Relaxed surfaces of Bi3RuO7 (C2221)

Miller indices refer to the conventional cell with roughly a = 7.9 Å, b = 10.8 Å, c = 7.6 Å. A slab's termination, or an adsorbate's site, needn't be the most stable one. Unless it was free, the lattice is the bulk crystal's, which may come from another functional.

A (011) slab with CO added as an adsorbate (24 Bi, 1 C, 57 O and 8 Ru atoms, net moment 1.9 μB), relaxed in r2SCAN with the first 44 atoms held:
90
Lattice="7.7841 0 0 0 13.0941 0 0 0 26.107" pbc="T T F"
O 3.891 10.397 6.139
O 2.505 7.946 6.344
O 5.401 7.949 6.378
O 1.2 1.121 6.577
O 6.233 1.115 6.77
O 3.861 4.484 6.98
O 0.031 10.948 6.984
Ru 3.901 8.85 7.123
Bi 5.8 12.006 7.126
Bi 2.103 11.75 7.168
Bi 4.271 2.276 7.303
Bi 2.104 5.775 7.313
Bi 7.415 8.83 7.292
Ru 7.781 2.163 7.369
Bi 5.594 5.689 7.499
O 6.173 3.414 7.811
O 1.248 3.558 7.79
O 3.934 12.958 8.008
O 0.03 6.473 8.084
O 5.512 9.769 8.174
O 2.549 9.896 8.299
O 3.862 7.093 8.37
O 7.765 1.711 9.165
O 6.419 12.277 9.248
O 1.542 12.325 9.312
O 3.892 2.372 9.565
O 0 8.939 9.578
O 5.203 5.353 9.716
O 2.348 5.467 9.741
Bi 1.832 3.299 10.135
Bi 5.952 3.227 10.239
Bi 3.551 0.103 10.267
Ru 7.775 0.103 10.267
Bi 0.341 6.65 10.267
Ru 3.901 6.65 10.267
Bi 5.952 10.074 10.294
Bi 1.832 10.001 10.398
O 2.348 7.834 10.792
O 5.203 7.948 10.817
O 0 4.362 10.955
O 3.892 10.929 10.969
O 1.544 1.004 11.197
O 6.473 1.067 11.295
O 0 11.659 11.479
O 3.905 5.97 12.094
O 2.51 3.562 12.323
O 5.312 3.553 12.374
O 3.874 0.251 12.883
O 0.053 6.765 12.901
O 1.325 9.776 12.903
O 6.31 9.783 12.863
Ru 3.881 4.467 13.298
Bi 5.732 7.637 13.307
Bi 2.056 1.389 13.443
Ru 7.746 10.986 13.363
Bi 4.16 11.071 13.426
Bi 7.534 4.557 13.514
Bi 2.014 7.651 13.516
Bi 5.67 1.349 13.584
O 6.151 12.145 14.029
O 1.321 12.31 13.997
O 5.468 5.308 14.305
O 3.876 2.842 14.423
O 2.543 5.48 14.394
O 4.034 8.774 14.407
O 0.024 2.339 14.48
O 6.547 7.643 15.291
O 7.72 10.507 15.251
O 1.515 7.969 15.611
O 3.833 11.311 15.573
O 5.126 0.908 15.711
O 0.094 4.885 15.661
O 2.293 1.148 15.938
Bi 1.62 11.989 16.139
Bi 5.918 12.041 16.298
Ru 3.915 2.337 16.407
Bi 0.439 2.347 16.533
Bi 1.992 5.735 16.508
Bi 5.977 5.816 16.467
Bi 3.86 8.95 16.534
O 7.719 0.165 16.649
Ru 7.641 8.751 16.57
O 4.027 6.809 16.662
O 5.322 3.448 16.768
O 2.404 3.598 16.764
O 5.921 9.486 17.074
O 0.899 9.836 17.506
O 7.571 7.312 17.62
C 3.888 1.713 18.192
O 3.846 1.322 19.266

A (011) slab with CO added as an adsorbate (24 Bi, 1 C, 57 O and 8 Ru atoms, net moment 2 μB), relaxed in HSE06+D4 with the first 44 atoms held:
90
Lattice="7.7841 0 0 0 13.0941 0 0 0 26.107" pbc="T T F"
O 3.891 10.397 6.139
O 2.505 7.946 6.344
O 5.401 7.949 6.378
O 1.2 1.121 6.577
O 6.233 1.115 6.77
O 3.861 4.484 6.98
O 0.031 10.948 6.984
Ru 3.901 8.85 7.123
Bi 5.8 12.006 7.126
Bi 2.103 11.75 7.168
Bi 4.271 2.276 7.303
Bi 2.104 5.775 7.313
Bi 7.415 8.83 7.292
Ru 7.781 2.163 7.369
Bi 5.594 5.689 7.499
O 6.173 3.414 7.811
O 1.248 3.558 7.79
O 3.934 12.958 8.008
O 0.03 6.473 8.084
O 5.512 9.769 8.174
O 2.549 9.896 8.299
O 3.862 7.093 8.37
O 7.765 1.711 9.165
O 6.419 12.277 9.248
O 1.542 12.325 9.312
O 3.892 2.372 9.565
O 0 8.939 9.578
O 5.203 5.353 9.716
O 2.348 5.467 9.741
Bi 1.832 3.299 10.135
Bi 5.952 3.227 10.239
Bi 3.551 0.103 10.267
Ru 7.775 0.103 10.267
Bi 0.341 6.65 10.267
Ru 3.901 6.65 10.267
Bi 5.952 10.074 10.294
Bi 1.832 10.001 10.398
O 2.348 7.834 10.792
O 5.203 7.948 10.817
O 0 4.362 10.955
O 3.892 10.929 10.969
O 1.544 1.004 11.197
O 6.473 1.067 11.295
O 0 11.659 11.479
O 3.908 5.982 12.076
O 2.522 3.596 12.298
O 5.289 3.579 12.342
O 3.877 0.243 12.876
O 0.056 6.747 12.882
O 1.292 9.786 12.915
O 6.32 9.798 12.862
Ru 3.876 4.462 13.259
Bi 5.73 7.666 13.273
Ru 7.743 10.988 13.344
Bi 2.049 1.381 13.401
Bi 4.188 11.095 13.392
Bi 7.515 4.571 13.457
Bi 1.994 7.65 13.499
Bi 5.66 1.353 13.555
O 1.311 12.326 13.947
O 6.16 12.172 13.98
O 5.462 5.305 14.264
O 2.562 5.482 14.348
O 0.038 2.323 14.406
O 3.871 2.856 14.372
O 4.042 8.762 14.363
O 6.561 7.663 15.247
O 7.697 10.534 15.2
O 3.859 11.333 15.515
O 0.099 4.892 15.585
O 1.489 7.952 15.572
O 5.155 0.935 15.674
O 2.293 1.134 15.875
Bi 1.636 12.018 16.056
Bi 5.924 12.064 16.229
Ru 3.9 2.34 16.333
Bi 0.444 2.325 16.443
Bi 1.996 5.692 16.423
Bi 5.947 5.786 16.37
Ru 7.626 8.713 16.549
Bi 3.884 8.925 16.466
O 7.734 0.159 16.574
O 4.031 6.8 16.596
O 5.247 3.478 16.732
O 2.377 3.573 16.689
O 5.912 9.455 17.027
O 0.849 9.822 17.42
O 7.561 7.331 17.6
C 3.876 1.723 18.133
O 3.846 1.354 19.204

A (011) slab (24 Bi, 56 O and 8 Ru atoms), relaxed in r2SCAN+rVV10 with the first 38 atoms held:
88
Lattice="7.7392 0 0 0 13.0487 0 0 0 26.0635" pbc="T T F"
O 3.87 4.507 10.808
O 0 11.024 10.802
O 1.319 0.941 10.952
O 6.204 1.052 10.973
Bi 5.686 11.932 11.365
Ru 0.008 2.232 11.499
Bi 4.187 2.232 11.499
Bi 2.054 5.65 11.535
Ru 3.862 8.757 11.499
Bi 7.422 8.757 11.499
Bi 2.054 11.863 11.464
Bi 5.686 5.581 11.633
O 6.204 3.413 12.026
O 1.319 3.523 12.046
O 0 6.49 12.196
O 3.87 13.007 12.191
O 5.405 9.655 12.428
O 2.551 9.712 12.525
O 3.87 7.214 12.703
O 0 1.629 13.361
O 6.42 12.179 13.539
O 1.535 12.236 13.635
O 3.87 2.353 13.868
O 0 8.885 13.873
O 5.188 5.32 14.017
O 2.334 5.43 14.038
Bi 1.816 3.262 14.43
Bi 5.923 3.193 14.529
Bi 3.552 0.086 14.564
Ru 7.731 0.086 14.564
Bi 0.317 6.611 14.564
Ru 3.878 6.611 14.564
Bi 5.923 10.028 14.6
Bi 1.816 9.959 14.699
O 2.334 7.791 15.091
O 5.188 7.901 15.111
O 0 4.336 15.256
O 3.87 10.868 15.261
O 0.009 5.976 7.382
O 1.51 3.524 7.623
O 6.343 3.539 7.591
O 5.095 9.759 7.837
O 2.336 9.758 7.989
O 7.698 0.064 8.222
O 3.901 6.521 8.232
Ru 0.008 4.43 8.371
Bi 5.959 7.332 8.402
Bi 1.892 7.552 8.358
Bi 3.522 4.394 8.528
Bi 0.364 10.908 8.533
Bi 5.959 1.353 8.557
Ru 3.868 10.803 8.604
Bi 1.696 1.277 8.727
O 2.27 12.047 9.047
O 5.113 12.204 9.031
O 0.041 8.537 9.244
O 3.879 2.052 9.322
O 1.611 5.344 9.414
O 6.406 5.471 9.541
O 7.711 2.674 9.603
O 3.852 10.363 10.401
O 2.496 7.842 10.486
O 5.404 7.886 10.545
O 1.535 0.957 15.519
O 6.366 1.001 15.577
O 7.721 11.529 15.662
O 2.537 3.371 16.523
O 3.841 6.169 16.46
O 5.48 3.5 16.649
O 0.011 6.791 16.742
O 3.91 0.306 16.82
O 1.243 9.688 17.032
O 6.139 9.844 17.016
Bi 5.565 7.566 17.337
Bi 7.391 4.449 17.536
Bi 2.089 7.488 17.508
Bi 4.233 10.983 17.53
Ru 7.737 11.088 17.459
Bi 5.762 1.291 17.705
Bi 2.089 1.511 17.662
Ru 3.877 4.413 17.693
O 0.031 2.321 17.831
O 3.829 8.779 17.842
O 6.204 12.133 18.074
O 1.224 12.133 18.227
O 5.379 5.319 18.441
O 2.472 5.304 18.472
O 3.878 2.867 18.682

A (110) slab (24 Bi, 56 O and 8 Ru atoms), relaxed in r2SCAN+rVV10 with the first 36 atoms held:
88
Lattice="7.4837 0 0 0 13.1969 0 0 0 26.8817" pbc="T T F"
O 0.292 0.385 11.246
O 0.292 6.984 11.246
Ru 0 2.265 11.504
Ru 3.742 2.274 11.517
Bi 1.931 5.379 11.501
Bi 5.673 5.758 11.52
Ru 0 8.863 11.504
Ru 3.742 8.872 11.517
Bi 1.931 11.978 11.501
Bi 5.673 12.356 11.52
O 5.613 1.805 11.847
O 4.034 4.153 11.775
O 5.613 8.403 11.847
O 4.034 10.752 11.775
O 7.238 4.198 12.01
O 7.238 10.796 12.01
O 3.45 1.932 13.383
O 3.45 8.531 13.383
O 0.246 2.142 13.499
O 0.246 8.74 13.499
O 1.871 5.719 13.79
O 5.613 5.726 13.785
O 1.871 12.318 13.79
O 5.613 12.325 13.785
Bi 0 4.353 14.388
Bi 0 10.951 14.388
Bi 5.552 1.29 14.462
Bi 5.552 7.888 14.462
Bi 1.811 1.189 14.828
Bi 1.811 7.788 14.828
Bi 3.742 4.725 14.902
Bi 3.742 11.323 14.902
O 1.871 3.351 15.505
O 5.613 3.358 15.5
O 1.871 9.949 15.505
O 5.613 9.956 15.5
O 0.114 3.957 7.276
O 0.114 10.556 7.276
O 5.569 1.156 7.627
O 5.569 7.754 7.627
O 1.998 1.152 7.781
O 1.998 7.75 7.781
Bi 0.046 6.175 7.964
Bi 0.046 12.773 7.964
Bi 5.654 3.239 8.113
Bi 5.654 9.837 8.113
Bi 3.786 0.313 8.643
Bi 1.641 3.143 8.616
Bi 3.786 6.912 8.643
Bi 1.641 9.742 8.616
O 6.022 5.337 9.294
O 1.596 5.414 9.266
O 6.022 11.936 9.294
O 1.596 12.012 9.266
O 4.064 2.359 9.586
O 7.216 2.569 9.569
O 4.064 8.958 9.586
O 7.216 9.168 9.569
O 3.481 0.344 11.047
O 3.481 6.943 11.047
O 1.86 2.741 11.118
O 1.86 9.339 11.118
O 3.974 0.264 15.682
O 7.225 0.303 15.664
O 3.974 6.862 15.682
O 7.225 6.901 15.664
O 3.533 4.821 17.124
O 3.533 11.419 17.124
O 1.815 0.777 17.306
O 1.815 7.375 17.306
O 0.236 4.88 17.41
O 0.236 11.479 17.41
Ru 7.393 0.19 17.489
Ru 7.393 6.789 17.489
Ru 3.704 0.205 17.736
O 3.985 2.075 17.676
Bi 1.878 3.266 17.686
Bi 5.661 3.648 17.696
Ru 3.704 6.803 17.736
O 3.985 8.674 17.676
Bi 1.878 9.864 17.686
Bi 5.661 10.246 17.696
O 7.213 2.109 17.772
O 7.214 8.707 17.772
O 5.637 6.373 17.953
O 5.637 12.972 17.953
O 3.282 6.303 19.305
O 3.282 12.902 19.304

A (111) slab (36 Bi, 84 O and 12 Ru atoms), relaxed in r2SCAN+rVV10 with the first 62 atoms held:
132
Lattice="10.7657 0 0 5.2022 11.9668 0 0 0 29.5781" pbc="T T F"
Ru 8.17 3.562 11.494
Ru 5.389 9.546 11.494
O 8.91 1.834 11.88
O 6.128 7.817 11.88
O 1.481 1.658 12.036
O 9.465 7.642 12.036
O 4.819 1.637 12.269
O 12.803 7.621 12.269
O 9.316 4.472 12.737
Bi 5.517 5.763 12.737
O 6.534 10.455 12.737
Bi 13.501 11.747 12.737
Bi 2.999 0.083 12.792
Bi 10.983 6.066 12.792
O 6.864 3.472 12.949
O 14.848 9.456 12.949
O 12.247 4.27 13.35
O 9.465 10.254 13.35
Ru 5.558 2.358 13.887
O 4.412 3.898 13.877
Ru 13.542 8.341 13.887
O 12.396 9.881 13.877
O 6.838 0.822 14.117
Bi 11.174 2.256 14.089
O 4.056 6.805 14.117
Bi 8.393 8.24 14.089
O 9.646 0.441 14.434
O 6.864 6.424 14.434
O 4.263 1.239 14.836
O 12.247 7.222 14.836
O 1.688 0.413 14.929
Bi 8.212 4.667 14.915
O 9.672 6.396 14.929
Bi 5.43 10.651 14.915
Bi 2.745 4.892 15.125
Bi 10.729 10.876 15.125
O 6.496 2.93 15.574
O 14.48 8.913 15.574
O 9.646 3.053 15.749
O 6.864 9.036 15.749
O 2.03 2.839 15.754
O 10.013 8.823 15.754
Bi 8.117 1.245 16.098
Bi 5.335 7.229 16.098
Ru 2.968 1.144 16.3
Ru 10.952 7.127 16.3
O 11.691 5.398 16.685
O 8.91 11.382 16.685
O 4.263 5.223 16.841
O 12.247 11.206 16.841
O 7.6 5.202 17.075
O 15.584 11.186 17.075
O 4.114 2.053 17.543
Bi 11.08 3.345 17.542
O 12.098 8.037 17.543
Bi 8.298 9.328 17.542
Bi 5.781 3.648 17.598
Bi 13.765 9.631 17.598
O 1.662 1.054 17.754
O 9.646 7.037 17.754
O 7.045 1.852 18.156
O 4.263 7.835 18.156
O 10.3 4.078 7.5
O 7.519 10.061 7.5
O 7.271 4.58 7.772
O 15.255 10.563 7.772
Bi 8.524 2.934 7.888
Bi 5.742 8.918 7.888
Bi 2.665 1.917 8.074
Bi 10.649 7.901 8.074
O 4.077 0.066 8.252
O 12.061 6.049 8.251
O 8.901 0.933 9.015
O 6.119 6.917 9.015
Ru 10.921 4.833 9.088
Ru 8.14 10.816 9.089
O 1.687 0.405 9.162
Bi 5.811 4.806 9.201
O 9.671 6.389 9.162
Bi 13.795 10.79 9.201
O 12.148 3.306 9.337
O 9.366 9.289 9.337
O 3.929 2.61 9.557
O 11.913 8.594 9.557
O 9.433 3.64 9.925
O 6.651 9.623 9.925
O 6.916 2.874 10.133
O 4.134 8.857 10.133
Bi 5.517 1.119 10.223
Bi 13.501 7.102 10.223
Bi 10.614 1.389 10.345
Bi 7.832 7.372 10.345
O 11.796 5.368 10.834
O 9.014 11.352 10.834
O 7.254 5.28 10.937
O 15.238 11.263 10.937
O 3.971 5.472 11.166
O 11.955 11.456 11.166
Bi 2.606 3.644 11.342
Bi 10.59 9.628 11.342
O 9.922 1.531 18.541
O 7.14 7.514 18.541
Ru 8.313 5.953 18.71
Ru 5.531 11.936 18.71
O 9.583 4.337 18.912
O 6.801 10.321 18.912
Bi 3.023 5.802 19.034
Bi 11.007 11.786 19.033
O 12.186 3.789 19.51
O 9.404 9.773 19.51
Bi 2.925 2.027 19.585
Bi 10.909 8.01 19.585
O 7.17 4.672 19.723
O 15.155 10.655 19.723
Bi 8.212 2.321 19.866
Bi 5.431 8.304 19.866
O 7.746 0.196 20.114
O 4.964 6.18 20.114
O 3.881 4.074 20.249
O 11.866 10.058 20.248
O 1.311 0.502 20.341
O 9.295 6.485 20.341
O 5.958 2.693 20.443
O 13.943 8.677 20.443
O 4.111 0.312 20.509
O 12.095 6.295 20.509
Ru 5.616 4.491 20.837
Bi 10.685 4.774 20.779
Ru 13.6 10.474 20.837
Bi 7.903 10.757 20.778
O 5.838 4.728 22.461
O 13.822 10.711 22.461

A (001) slab (24 Bi, 56 O and 8 Ru atoms), relaxed in r2SCAN+rVV10:
88
Lattice="7.7392 0 0 0 10.6893 0 0 0 30.0119" pbc="T T F"
O 2.859 1.005 6.87
O 5.365 9.754 6.861
O 2.78 8.945 7.283
Bi 7.056 0.407 7.537
Ru 3.789 10.417 7.535
O 5.177 1.179 8.18
O 7.61 9.617 8.864
Bi 5.628 2.981 9.426
O 0.212 4.747 9.425
Bi 5.828 8.191 9.426
O 3.549 10.006 9.356
Bi 1.656 2.977 9.517
Bi 2.168 8.123 9.487
O 7.498 1.597 9.568
O 3.958 7.076 9.638
O 3.586 3.955 9.837
O 6.827 6.963 10.869
O 2.229 1.158 11.012
O 5.018 1.686 11.008
Bi 0.121 0.007 11.118
O 1.766 6.294 11.148
O 5.495 9.576 11.117
Ru 3.848 0.048 11.201
Ru 0.06 5.305 11.205
Bi 3.882 5.432 11.335
O 6.136 4.23 11.368
O 1.124 3.665 11.502
O 2.591 9.16 11.46
O 7.436 1.306 12.769
Bi 5.573 2.565 13.001
O 3.566 3.845 12.966
O 4.038 0.64 13.096
Bi 1.921 2.438 13.173
O 7.614 5.901 13.153
Bi 6.063 7.776 13.224
Bi 1.934 7.854 13.218
O 0.093 9.125 13.285
O 4.002 6.753 13.656
O 0.952 3.78 14.691
O 2.611 9.372 14.685
O 5.518 9.473 14.749
O 5.923 4.4 14.916
Bi 7.471 10.64 14.918
Ru 3.953 0.053 15.013
Bi 3.757 5.243 15.104
Ru 7.631 5.361 15.06
O 6.577 6.985 15.243
O 5.435 1.337 15.269
O 2.652 1.426 15.321
O 1.536 6.483 15.29
O 0.126 9.23 16.636
O 4.05 6.71 16.717
Bi 2.09 8.115 16.768
O 3.974 10.153 16.842
O 0.065 1.472 16.934
Bi 1.828 2.842 16.897
Bi 5.944 2.817 16.896
Bi 5.706 8.197 16.892
O 7.664 4.864 16.951
O 3.919 3.654 17.366
O 2.342 1.282 18.451
Bi 0.3 0.067 18.645
O 5.339 1.353 18.592
O 1.411 6.844 18.607
O 6.276 6.745 18.724
Ru 3.872 0.019 18.806
Ru 0.04 5.389 18.84
Bi 4.164 5.195 18.914
O 2.366 9.426 18.949
O 1.49 4.066 19.035
O 5.128 9.262 19.063
O 6.222 4.089 19.168
O 0.023 1.682 20.122
O 7.665 9.066 20.436
Bi 1.779 7.942 20.482
O 3.862 0.535 20.555
Bi 5.764 2.357 20.572
Bi 1.997 2.533 20.571
Bi 5.931 7.934 20.58
O 3.951 3.822 20.657
O 0.101 6.14 20.682
O 3.645 6.523 20.934
O 1.602 4.108 22.007
O 6.846 3.861 22.387
Ru 7.698 5.404 22.426
Bi 3.361 5.179 22.492
O 6.419 6.539 22.848
O 1.456 6.28 23.097

A (110) slab (24 Bi, 56 O and 8 Ru atoms, net moment 2.7 μB), relaxed in r2SCAN+rVV10 with the first 34 atoms held:
88
Lattice="7.4837 0 0 0 13.1969 0 0 0 26.9974" pbc="T T F"
Ru 0 0.205 11.504
Ru 3.742 0.214 11.517
Bi 1.931 3.319 11.501
Bi 5.673 3.698 11.52
Ru 0 6.803 11.504
Ru 3.742 6.813 11.517
Bi 1.931 9.918 11.501
Bi 5.673 10.297 11.52
O 4.034 2.093 11.775
O 5.613 6.344 11.847
O 4.034 8.692 11.775
O 5.613 12.942 11.847
O 7.238 2.138 12.01
O 7.238 8.736 12.01
O 3.45 6.471 13.383
O 3.45 13.069 13.383
O 0.246 0.082 13.499
O 0.246 6.68 13.499
O 1.871 3.659 13.79
O 5.613 3.667 13.785
O 1.871 10.258 13.79
O 5.613 10.265 13.785
Bi 0 2.293 14.388
Bi 0 8.891 14.388
Bi 5.552 5.828 14.462
Bi 5.552 12.427 14.462
Bi 1.811 5.728 14.828
Bi 1.811 12.326 14.828
Bi 3.742 2.665 14.902
Bi 3.742 9.263 14.902
O 1.871 1.291 15.505
O 5.613 1.298 15.5
O 1.871 7.889 15.505
O 5.613 7.897 15.5
O 0.123 2.026 7.265
O 5.349 5.591 7.801
O 6.055 12.234 7.775
O 2.098 5.604 7.904
Bi 7.464 4.104 8.014
O 1.671 12.226 8.032
Bi 5.713 1.133 8.158
Bi 5.567 7.686 8.302
Bi 0.055 10.97 8.52
Bi 1.697 1.145 8.605
Bi 3.73 4.469 8.594
Bi 1.85 7.589 8.716
Bi 3.759 11.319 8.735
O 5.949 3.218 9.27
O 1.453 3.317 9.332
O 2.286 9.759 9.271
O 5.402 9.776 9.33
O 3.926 7.143 9.486
O 7.209 7.184 9.542
O 4.114 0.321 9.585
O 7.279 0.676 9.585
O 3.509 4.901 10.824
O 0.251 11.491 10.764
O 1.879 0.706 11.049
O 1.861 7.293 10.962
O 3.487 11.482 10.994
O 0.293 4.949 11.292
O 3.938 4.838 15.648
O 7.255 4.934 15.683
O 3.974 11.42 15.668
O 7.215 11.449 15.658
O 0.159 2.744 17.035
O 3.481 2.801 17.1
O 3.56 9.384 17.1
O 1.869 5.459 17.239
O 1.804 11.866 17.285
O 0.215 9.447 17.384
Ru 7.386 11.355 17.485
Ru 7.451 4.772 17.608
O 3.938 0.008 17.673
Bi 1.785 1.321 17.666
Bi 5.704 1.723 17.669
O 5.597 4.192 17.675
Ru 3.741 4.778 17.684
O 4.047 6.651 17.665
Bi 1.885 7.798 17.694
Bi 5.658 8.211 17.697
Ru 3.7 11.384 17.722
O 7.239 0.075 17.752
O 7.218 6.681 17.761
O 5.63 11.011 17.987
O 0.426 4.223 19.141
O 3.326 4.313 19.249
O 3.287 10.816 19.277

A (010) slab (12 Bi, 28 O and 4 Ru atoms), relaxed in r2SCAN+rVV10 with the first 18 atoms held:
44
Lattice="7.4837 0 0 0 7.7392 0 0 0 27.5788" pbc="T T F"
O 5.613 3.87 11.69
O 3.496 2.334 12.386
O 0.246 5.405 12.386
O 0.292 2.551 12.488
O 3.45 5.188 12.488
O 1.871 0 12.584
O 5.613 0 12.575
Bi 5.673 2.054 13.642
Bi 5.552 5.686 13.642
Bi 1.931 1.816 13.937
Bi 1.811 5.923 13.937
O 1.871 3.87 15.004
O 5.613 3.87 14.995
O 4.034 1.319 15.091
O 7.191 6.42 15.091
O 7.238 1.535 15.193
O 3.988 6.204 15.193
O 1.871 0 15.888
O 5.606 3.869 7.661
Bi 5.713 1.99 8.477
Bi 5.513 5.748 8.476
O 7.227 2.437 9.839
O 3.998 5.304 9.839
O 5.612 0 9.874
O 4.115 2.317 9.866
O 7.111 5.421 9.864
O 1.871 3.869 10.731
Bi 3.821 0.425 11.088
Ru 0.037 3.83 11.11
Ru 3.705 3.909 11.11
Bi 7.404 7.314 11.087
Ru 3.779 0.04 16.469
Bi 0.079 3.445 16.491
Bi 3.663 4.295 16.492
Ru 7.447 7.7 16.469
O 5.613 0 16.847
O 3.485 1.433 17.74
O 0.374 1.552 17.713
O 1.87 3.87 17.705
O 3.369 6.188 17.715
O 0.256 6.305 17.739
Bi 1.971 1.88 19.102
Bi 1.771 5.861 19.103
O 1.865 0.001 19.917

A (001) slab (36 Bi, 84 O and 12 Ru atoms), relaxed in r2SCAN+rVV10 with the first 58 atoms held:
132
Lattice="7.7392 0 0 0 10.6893 0 0 0 35.3927" pbc="T T F"
O 6.204 4.076 13.149
O 2.334 9.42 13.149
O 1.319 3.974 13.195
O 5.188 9.318 13.195
Bi 5.686 2.524 14.714
Bi 1.816 7.869 14.714
O 3.87 0.573 14.774
O 0 1.458 14.774
Bi 2.054 2.524 14.834
O 3.87 3.878 14.774
O 0 5.918 14.774
O 3.87 6.802 14.774
Bi 5.923 7.869 14.834
O 0 9.223 14.774
O 6.42 3.974 16.353
O 1.535 4.076 16.399
O 2.551 9.318 16.353
O 5.405 9.42 16.399
Ru 3.862 0 16.645
Bi 7.422 0 16.645
Bi 3.552 5.345 16.645
Ru 7.731 5.345 16.645
O 5.405 1.269 16.891
O 2.551 1.371 16.937
O 1.535 6.614 16.891
O 6.42 6.716 16.937
O 0 1.467 18.516
Bi 5.923 2.82 18.456
O 3.87 3.887 18.516
O 0 4.771 18.516
O 3.87 6.811 18.516
Bi 2.054 8.165 18.456
O 0 9.232 18.516
O 3.87 10.116 18.516
Bi 1.816 2.82 18.576
Bi 5.686 8.165 18.576
O 2.334 1.269 20.141
O 5.188 1.371 20.094
O 6.204 6.614 20.141
O 1.319 6.716 20.094
Bi 0.317 0 20.387
Ru 3.878 0 20.387
Ru 0.008 5.345 20.387
Bi 4.187 5.345 20.387
O 6.204 4.076 20.633
O 2.334 9.42 20.633
O 1.319 3.974 20.679
O 5.188 9.318 20.679
Bi 5.686 2.524 22.197
Bi 1.816 7.869 22.197
O 3.87 0.573 22.258
O 0 1.458 22.258
Bi 2.054 2.524 22.318
O 3.87 3.878 22.258
O 0 5.918 22.258
O 3.87 6.802 22.258
Bi 5.923 7.869 22.318
O 0 9.223 22.258
O 3.833 0.729 7.323
O 7.703 6.074 7.323
Bi 5.652 2.438 7.408
Bi 1.783 7.782 7.408
Bi 2.054 2.323 7.458
Bi 5.923 7.668 7.458
O 7.691 1.417 7.711
O 3.838 3.599 7.682
O 3.821 6.762 7.711
O 7.708 8.943 7.682
O 6.326 4.039 8.808
O 1.446 4.11 8.789
O 2.456 9.384 8.808
O 5.315 9.454 8.789
Ru 3.835 0.006 9.079
Ru 7.704 5.351 9.079
Bi 3.589 5.23 9.151
Bi 7.459 10.574 9.151
O 5.345 1.366 9.31
O 1.475 6.711 9.311
O 2.412 1.398 9.371
O 6.282 6.743 9.371
O 7.721 4.863 11.008
O 3.852 10.208 11.008
O 7.722 1.44 11.139
Bi 1.775 2.823 11.139
Bi 5.913 2.795 11.051
O 3.853 6.785 11.139
Bi 2.043 8.14 11.051
Bi 5.645 8.168 11.139
O 3.858 3.667 11.32
O 7.727 9.012 11.32
O 2.35 1.291 12.639
O 5.256 1.327 12.613
O 6.22 6.635 12.639
O 1.386 6.672 12.613
Ru 3.868 0.01 12.882
Bi 4.134 5.321 12.913
Ru 7.737 5.354 12.882
Bi 0.264 10.666 12.913
O 6.439 3.966 23.755
O 1.594 4.073 23.834
O 2.569 9.311 23.755
O 5.464 9.417 23.834
Bi 3.498 5.333 24.097
Ru 7.728 5.323 24.06
Ru 3.858 10.667 24.06
Bi 7.368 10.678 24.097
O 5.447 1.212 24.354
O 2.62 1.355 24.441
O 1.577 6.557 24.354
O 6.49 6.7 24.441
O 7.7 4.61 25.907
O 3.83 9.955 25.906
Bi 5.824 2.745 26.144
Bi 1.954 8.089 26.144
O 7.703 1.509 26.328
Bi 1.813 2.834 26.275
O 3.837 4.091 26.281
O 3.834 6.854 26.328
Bi 5.683 8.178 26.275
O 7.706 9.435 26.281
O 5.003 1.336 27.548
O 1.134 6.68 27.548
Ru 7.665 5.264 27.63
Ru 3.796 10.609 27.63
O 2.277 1.232 27.666
O 6.147 6.576 27.666
Bi 0.403 0.054 27.923
Bi 4.272 5.398 27.923
O 6.121 4.081 27.993
O 2.252 9.425 27.993
O 1.217 4.026 28.1
O 5.087 9.371 28.1
